Relaxed structures from a DFT study of an N vacancy near the interface of Al2O3 on GaN(0001)

They can include metastable forms and reference structures, such as a clean host or a free molecule. Learned potentials proposed many of the starting structures, and made any amorphous part.

A periodic cell (Al104Ga150H8N149O158, charge +3), relaxed in HSE06:
569
Lattice="11.037 11.47 0 -11.92 11.47 0 -0.3313 -0.3754 23.6772" pbc="T T T"
N 2.534 3.996 0.049
N -3.627 5.497 0.044
N 0.789 10.101 0.036
N -4.055 16.969 0.044
N 0.352 21.56 0.036
N -0.543 4.779 0.097
N -3.178 13.93 0.114
N 8.29 13.927 0.111
N 2.08 15.477 0.073
N -0.966 16.26 0.117
N 0.335 1.689 0.19
N 4.759 6.26 0.165
N -4.526 8.556 0.152
N 6.965 8.557 0.155
N -7.578 9.365 0.18
N 3.907 9.377 0.172
N -5.382 11.643 0.233
N 6.094 11.647 0.229
N -0.108 13.165 0.192
N 4.301 17.737 0.166
N 1.24 18.535 0.25
N 1.679 7.066 0.314
N -1.455 7.834 0.295
N -2.33 10.893 0.281
N 9.156 10.893 0.276
N -1.874 19.306 0.288
Ga -1.014 3 0.748
Ga 1.208 5.188 0.72
Ga -8.935 10.624 0.731
Ga 2.544 10.639 0.722
Ga -6.759 12.952 0.662
Ga 4.712 12.959 0.66
Ga -9.759 13.653 0.676
Ga 1.715 13.673 0.691
Ga -4.562 15.209 0.664
Ga 6.9 15.207 0.662
Ga -7.605 15.931 0.726
Ga 3.863 15.942 0.74
Ga -1.917 5.997 0.781
Ga -4.935 6.751 0.761
Ga 3.533 7.592 0.753
Ga 0.295 8.398 0.78
Ga -5.82 9.831 0.816
Ga 5.679 9.838 0.808
Ga -0.526 11.356 0.785
Ga -3.625 12.208 0.844
Ga 7.858 12.199 0.838
Ga -1.447 14.49 0.762
Ga 0.782 16.717 0.79
Ga -2.337 17.478 0.79
Ga -5.346 18.221 0.759
Ga 3.035 19.045 0.809
Ga -0.098 19.829 0.825
Ga -0.953 22.804 0.787
Ga -2.817 9.096 0.874
Ga 8.692 9.088 0.873
N 2.111 2.204 2.664
N -0.977 2.975 2.714
N 4.302 4.493 2.709
N 1.221 5.243 2.729
N -1.867 6.016 2.75
N -4.951 6.788 2.728
N 6.532 6.79 2.73
N -8.941 10.623 2.701
N 2.537 10.623 2.705
N -0.528 11.377 2.739
N 10.953 11.377 2.735
N -6.736 12.915 2.662
N 4.739 12.914 2.66
N 1.669 13.674 2.669
N -1.421 14.448 2.718
N -4.525 15.201 2.674
N 6.95 15.202 2.671
N 3.861 15.963 2.708
N 0.785 16.736 2.737
N -2.306 17.49 2.747
N 3.458 7.571 2.75
N 0.339 8.342 2.773
N -2.76 9.094 2.808
N 8.723 9.094 2.802
N -5.835 9.859 2.757
N 5.647 9.858 2.756
N -3.634 12.165 2.776
N 7.846 12.163 2.769
N 2.993 19.035 2.75
N -0.089 19.804 2.763
Ga 1.676 7.044 2.91
Ga 0.351 1.692 3.343
Ga 2.561 3.957 3.332
Ga -3.653 5.498 3.349
Ga 4.785 6.257 3.327
Ga 3.877 9.386 3.342
Ga 6.067 11.668 3.347
Ga -8.484 12.398 3.324
Ga 2.989 12.422 3.333
Ga -0.09 13.183 3.344
Ga 8.274 13.955 3.349
Ga -6.273 14.679 3.321
Ga 5.191 14.692 3.321
Ga -4.067 16.966 3.344
Ga 4.313 17.745 3.349
Ga -0.56 4.742 3.359
Ga -1.45 7.799 3.365
Ga -4.539 8.569 3.389
Ga 6.964 8.573 3.389
Ga -7.615 9.356 3.362
Ga 0.796 10.139 3.38
Ga -2.308 10.892 3.388
Ga 9.18 10.885 3.387
Ga -5.414 11.655 3.36
Ga -3.192 13.958 3.363
Ga 2.104 15.454 3.352
Ga -0.975 16.226 3.378
Ga 1.23 18.516 3.386
Ga -1.858 19.275 3.38
Ga 0.354 21.581 3.392
N 0.347 1.697 5.312
N 2.55 3.98 5.308
N -0.549 4.753 5.328
N -3.627 5.519 5.308
N 4.765 6.275 5.295
N -1.427 7.798 5.33
N -4.531 8.582 5.337
N 6.962 8.587 5.341
N -7.615 9.352 5.316
N 3.863 9.376 5.307
N 0.789 10.119 5.337
N -2.292 10.878 5.345
N 9.182 10.884 5.338
N -5.401 11.649 5.313
N 6.076 11.669 5.302
N -8.485 12.394 5.291
N 2.978 12.403 5.299
N -0.092 13.18 5.308
N -3.178 13.937 5.324
N 8.283 13.941 5.311
N -6.281 14.697 5.29
N 5.197 14.698 5.286
N 2.097 15.454 5.314
N -0.974 16.221 5.334
N -4.058 16.975 5.302
N 4.315 17.758 5.306
N 1.221 18.512 5.336
N -1.859 19.278 5.334
N 0.341 21.576 5.339
Ga -6.727 12.911 5.948
Ga 4.74 12.931 5.946
Ga 6.95 15.21 5.949
Ga -7.589 15.951 5.947
Ga 3.867 15.973 5.924
Ga 2.987 19.033 5.949
Ga -1.014 2.908 5.979
Ga -1.894 6.016 5.99
Ga -4.963 6.789 5.95
Ga -2.806 9.116 5.977
Ga 8.759 9.094 5.971
Ga -5.862 9.872 5.958
Ga 5.688 9.915 5.957
Ga -8.935 10.611 5.972
Ga 2.547 10.656 5.997
Ga 10.948 11.372 5.99
Ga -0.558 11.456 6
Ga -3.64 12.158 5.965
Ga 7.849 12.151 5.957
Ga -9.804 13.598 5.978
Ga 1.664 13.685 5.976
Ga -1.415 14.449 5.98
Ga -4.508 15.2 5.952
Ga 0.785 16.733 5.986
Ga -2.293 17.495 5.965
Ga -5.317 18.255 5.952
Ga -0.095 19.788 5.984
Ga 1.126 4.862 6.133
Ga 3.816 7.68 6.069
Ga 0.047 8.606 6.13
N 2.096 2.203 7.93
N -0.96 2.955 7.931
N -4.066 3.738 7.896
N 4.314 4.509 7.875
N -1.874 6.018 7.924
N -4.939 6.813 7.892
N 6.536 6.813 7.887
N -8.054 7.572 7.897
N 3.427 7.571 7.894
N -2.712 9.086 7.918
N -5.848 9.881 7.903
N 5.627 9.878 7.894
N -8.948 10.627 7.918
N 2.529 10.63 7.929
N -11.995 11.376 7.942
N -0.516 11.371 7.947
N -3.628 12.136 7.915
N 7.852 12.139 7.905
N -6.746 12.919 7.891
N 4.731 12.918 7.889
N 1.651 13.669 7.933
N -1.401 14.42 7.938
N -4.506 15.21 7.898
N 3.869 15.979 7.866
N -2.314 17.491 7.913
N -0.097 19.783 7.936
N -3.158 20.561 7.918
N 1.214 5.247 7.969
N 0.339 8.316 7.953
N 0.773 16.73 7.955
Ga -2.751 2.449 8.546
Ga -6.717 6.298 8.492
Ga 4.795 6.27 8.526
Ga -4.515 8.614 8.524
Ga 6.985 8.619 8.523
Ga -7.619 9.358 8.543
Ga -3.179 13.921 8.544
Ga -6.271 14.69 8.514
Ga 5.187 14.707 8.505
Ga 2.126 15.453 8.546
Ga 0.345 1.661 8.638
Ga 2.605 3.949 8.587
Ga -0.618 4.735 8.626
Ga -3.657 5.522 8.569
Ga 1.674 7.052 8.577
Ga -1.454 7.773 8.629
Ga 3.869 9.401 8.572
Ga -10.689 10.079 8.617
Ga -2.291 10.882 8.592
Ga 9.196 10.878 8.58
Ga -5.411 11.668 8.563
Ga 6.073 11.681 8.555
Ga -8.492 12.387 8.589
Ga 2.981 12.42 8.594
Ga -0.093 13.149 8.643
Ga -1.014 16.22 8.584
Ga -4.067 16.993 8.567
Ga 1.233 18.525 8.576
Ga -1.852 19.258 8.588
Ga 0.798 10.119 8.659
N -6.695 6.315 10.41
N 4.783 6.322 10.423
N -4.49 8.667 10.448
N 6.989 8.671 10.446
N -6.288 14.726 10.43
N 5.189 14.723 10.426
N -2.734 2.459 10.473
N 2.605 3.979 10.517
N -3.663 5.531 10.522
N 1.7 7.028 10.533
N -7.627 9.372 10.477
N 3.853 9.379 10.484
N -2.259 10.882 10.53
N 9.221 10.889 10.521
N -5.439 11.721 10.508
N 6.052 11.718 10.489
N -8.522 12.395 10.535
N 2.955 12.395 10.54
N -3.178 13.924 10.475
N 2.156 15.445 10.502
N -4.109 17.006 10.521
N -1.851 19.225 10.537
N 0.344 1.639 10.619
N -0.602 4.744 10.567
N -1.411 7.75 10.552
N -10.677 10.019 10.577
N 0.803 10.015 10.591
N -0.097 13.101 10.632
N -1.047 16.214 10.553
N 1.256 18.499 10.555
Ga 1.224 5.215 11.021
Ga 0.781 16.688 11.009
Ga -4.091 3.716 11.057
Ga 4.389 4.553 11.095
Ga -4.97 6.868 11.077
Ga 6.522 6.878 11.089
Ga -7.989 7.582 11.087
Ga 3.495 7.593 11.094
Ga -2.715 9.113 11.113
Ga 8.78 9.113 11.098
Ga -5.853 9.921 11.069
Ga 5.641 9.931 11.073
Ga -4.524 15.188 11.055
Ga 3.933 16.024 11.074
Ga 2.121 2.203 11.207
Ga -1.006 2.921 11.165
Ga -8.94 10.607 11.214
Ga 2.54 10.621 11.23
Ga -3.644 12.145 11.175
Ga 7.843 12.143 11.172
Ga -6.78 12.995 11.179
Ga 4.713 12.987 11.162
Ga 1.681 13.689 11.217
Ga -1.446 14.402 11.153
Ga -1.953 6.018 11.301
Ga 0.336 8.234 11.269
Ga -11.986 11.269 11.302
Ga -0.515 11.272 11.322
Ga -2.384 17.495 11.28
Ga -0.101 19.705 11.258
H -3.599 12.092 12.712
H 7.879 12.105 12.71
O 1.098 5.034 12.84
O -4.882 7.383 12.834
O 6.593 7.421 12.839
O 0.653 16.51 12.836
O -7.586 7.494 12.882
O 3.897 7.532 12.883
O -2.398 8.948 12.928
O -6.152 9.984 12.88
O 5.324 10.034 12.874
O 4.381 13.36 12.937
O -7.166 13.459 12.936
O -4.603 14.832 12.869
O 6.874 14.834 12.871
O 4.315 16.224 12.919
O -7.124 16.272 12.921
O -2.83 20.452 12.923
O 1.835 2.454 13.029
O 1.398 13.941 13.049
O -1.08 3.014 13.087
O -2.436 6.129 13.144
O 0.234 7.835 13.149
O -0.245 10.69 13.103
O -8.916 10.837 13.091
O 2.547 10.826 13.097
O -1.528 14.479 13.08
O -2.888 17.62 13.131
O -0.679 22.206 13.099
O -0.209 19.332 13.162
Al -3.334 7.666 13.682
Al 5.153 14.751 13.748
Al -3.763 19.165 13.673
Al 0.524 3.588 13.797
Al -6.179 8.371 13.81
Al 5.307 8.43 13.816
Al -6.307 14.789 13.755
Al 0.062 15.074 13.795
Al -2.76 2.913 13.898
Al 4.067 6.099 13.911
Al 4.157 10.951 13.946
Al -3.199 14.375 13.896
Al 3.589 17.53 13.916
Al 0.398 17.857 13.944
Al 0.856 6.381 13.953
Al -7.317 10.872 13.954
Al -0.911 9.19 14.089
Al -1.335 20.697 14.076
Al 1.13 11.092 14.336
Al -10.339 11.155 14.32
Al -9.04 13.864 14.488
Al 2.373 13.855 14.55
O 2.463 6.193 14.737
O -3.255 12.798 14.745
O -0.265 5.244 14.846
O 8.224 12.809 14.755
O -0.73 16.705 14.822
O 1.991 17.667 14.761
Al -2.122 5.74 14.928
O -4.514 8.619 14.853
O 6.982 8.648 14.853
Al -2.583 17.219 14.914
O -7.224 9.406 14.98
O 4.268 9.464 14.97
O -6.38 11.945 14.989
O 5.108 11.961 15.027
O 3.673 15.031 14.998
O -7.779 15.064 14.996
O -6.384 6.848 15.051
O 5.088 6.903 15.069
O -1.847 7.624 15.108
O -2.276 19.107 15.1
O 0.442 0.794 15.215
O -2.507 4.036 15.184
O 0.693 9.557 15.232
O -2.043 10.241 15.214
O 9.465 10.278 15.227
O -8.856 12.213 15.203
O -0.01 12.217 15.202
O 2.623 12.192 15.207
O -5.246 14.447 15.217
O 6.222 14.456 15.22
O -2.946 15.503 15.179
O 0.273 21.104 15.229
O 1.399 3.145 15.331
Al -1.771 11.963 15.375
Al 9.727 12.009 15.387
O 0.893 14.599 15.364
Al -4.889 12.64 15.58
Al 6.598 12.655 15.597
O -3.932 5.961 15.686
O -4.395 17.426 15.657
Al -3.526 9.645 15.936
Al 7.987 9.657 15.94
Al -4.985 7.325 16.129
Al 6.521 7.349 16.128
Al -4.02 4.236 16.286
Al -4.457 15.702 16.286
Al 2.49 6.526 16.472
O -4.221 11.102 16.549
Al -7.411 12.313 16.489
Al 4.077 12.32 16.507
Al 1.974 17.959 16.511
Al 0.658 2.044 16.643
Al -0.096 5.169 16.645
O 7.268 11.103 16.558
Al 0.174 13.434 16.646
Al -0.607 16.529 16.627
Al -7.416 9.154 16.67
Al 4.107 9.193 16.657
Al -7.587 15.427 16.725
Al 3.898 15.425 16.724
O -1.133 1.568 16.814
O 0.773 6.683 16.777
O -8.902 8.217 16.848
O 2.662 8.226 16.842
O -1.596 12.917 16.837
Al 0.953 8.923 16.869
O 0.3 17.959 16.891
Al 0.535 20.579 16.886
O -1.706 5.842 16.984
Al -1.902 7.617 17.033
O -2.193 17.297 16.953
Al -2.294 19.081 17.023
O -3.535 8.291 17.092
O 7.984 8.291 17.079
O -5.773 12.909 17.19
O 5.723 12.923 17.212
O -8.109 13.835 17.283
O 3.371 13.831 17.282
O 3.2 5.214 17.409
O -6.165 8.044 17.352
O 5.354 8.084 17.361
O -0.749 8.891 17.445
O -6.01 15.995 17.359
O 5.473 15.989 17.363
O 2.785 16.679 17.412
O -1.148 20.375 17.433
O 0.144 3.676 17.517
O -7.501 10.756 17.454
O 3.998 10.77 17.479
O -0.46 15.024 17.514
O -2.974 3.844 17.774
O -3.42 15.296 17.771
Al -1.981 2.453 18.039
Al -2.362 13.935 18.024
Al -4.776 11.842 18.068
Al 6.694 11.822 18.074
O 1.075 12.863 18.123
O -10.415 12.917 18.16
O 1.526 9.798 18.453
O -9.928 9.869 18.47
Al -2.42 5.362 18.717
Al -2.86 16.833 18.694
O 8.048 12.635 18.755
O -3.426 12.656 18.752
O -1.805 7.199 19.03
Al -8.622 13.79 18.971
Al 2.826 13.781 18.959
O -2.223 18.687 18.994
Al -6.416 7.679 19.068
Al 5.071 7.691 19.064
Al -1.203 9.33 19.112
Al -1.639 20.792 19.108
O -5.573 10.799 19.243
Al 1.095 11.417 19.174
Al -10.386 11.463 19.207
Al -6.03 16.111 19.181
Al 5.434 16.106 19.187
O 5.912 10.789 19.261
O -0.632 11.034 19.305
O -1.071 22.512 19.294
Al 0.323 3.471 19.367
O 2.16 3.682 19.421
Al 2.921 5.337 19.372
O -6.838 6.012 19.425
O 4.641 6.02 19.415
O 1.636 6.642 19.432
O -7.739 8.818 19.424
O -2.792 10.126 19.393
O 8.694 10.124 19.385
Al -7.389 10.654 19.35
Al 4.097 10.656 19.368
Al -0.143 14.943 19.387
O 1.681 15.148 19.356
Al 2.478 16.79 19.371
O -0.934 2.223 19.471
O -0.793 4.949 19.516
O 3.741 8.815 19.461
O -1.368 13.673 19.503
O -1.222 16.431 19.46
O 1.226 18.119 19.455
Al 1.928 8.444 19.65
O -8.526 12.073 19.601
O 2.939 12.061 19.6
Al 1.493 19.923 19.643
O -3.961 5.199 19.71
Al -2.062 11.982 19.682
Al 9.424 11.982 19.684
O -7.103 14.745 19.67
O 4.349 14.744 19.669
O -4.392 16.679 19.702
Al -0.225 6.674 19.846
Al -0.642 18.141 19.809
O -4.994 8.105 19.945
Al -4.372 9.695 19.87
Al 7.12 9.686 19.873
O 6.49 8.1 19.953
O 0.091 8.507 20.099
O -0.334 19.982 20.075
O -10.343 11.196 21.136
O 1.139 11.167 21.128
O 0.528 3.603 21.314
O 3.035 5.167 21.311
O -7.501 10.622 21.322
O 3.975 10.631 21.329
O 0.086 15.091 21.314
O 2.593 16.606 21.301
O -2.599 12.106 21.418
O 8.881 12.111 21.414
O -5.185 13.559 21.357
O 6.273 13.555 21.352
O 2.025 8.628 21.479
O -9.448 8.655 21.465
Al -6.675 14.411 21.539
Al 4.781 14.413 21.538
O -6.114 16.241 21.539
O 5.349 16.237 21.542
O -2.541 3.853 21.584
Al -3.898 5.125 21.64
O -0.697 6.33 21.589
O -4.247 9.758 21.643
O 7.243 9.758 21.644
O -8.497 13.752 21.553
O 2.953 13.751 21.551
O -2.962 15.332 21.587
Al -4.317 16.602 21.637
O -1.137 17.795 21.555
O -3.476 6.915 21.733
O -6.659 7.641 21.746
Al 0.464 9.588 21.747
Al -8.751 11.923 21.663
Al 2.711 11.926 21.658
O -3.9 18.39 21.732
O -1.887 20.737 21.75
Al 2.242 3.639 21.802
O 4.832 7.643 21.76
O -1.459 9.262 21.769
Al 0.033 21.066 21.758
Al -0.89 4.514 21.858
Al -4.862 8.07 21.882
Al 6.635 8.07 21.887
Al -3.572 13.609 21.9
Al 7.886 13.602 21.898
Al 1.786 15.113 21.853
Al -1.316 15.997 21.903
Al 4.488 5.896 21.966
Al -7.822 9.004 21.997
Al 3.66 9.006 21.974
Al 4.025 17.365 21.975
Al -1.875 7.529 22.136
Al -2.724 10.481 22.132
Al 8.769 10.48 22.129
Al -2.29 19 22.136
H -0.02 1.291 22.848
H -5.676 11.237 22.891
H 5.798 11.244 22.887
H -0.465 12.773 22.85
H 0.904 18.187 22.909
H 1.34 6.726 22.969
N -8.825 11.98 23.649
N 2.644 11.985 23.649
N -6.656 14.335 23.658
N 4.809 14.336 23.655
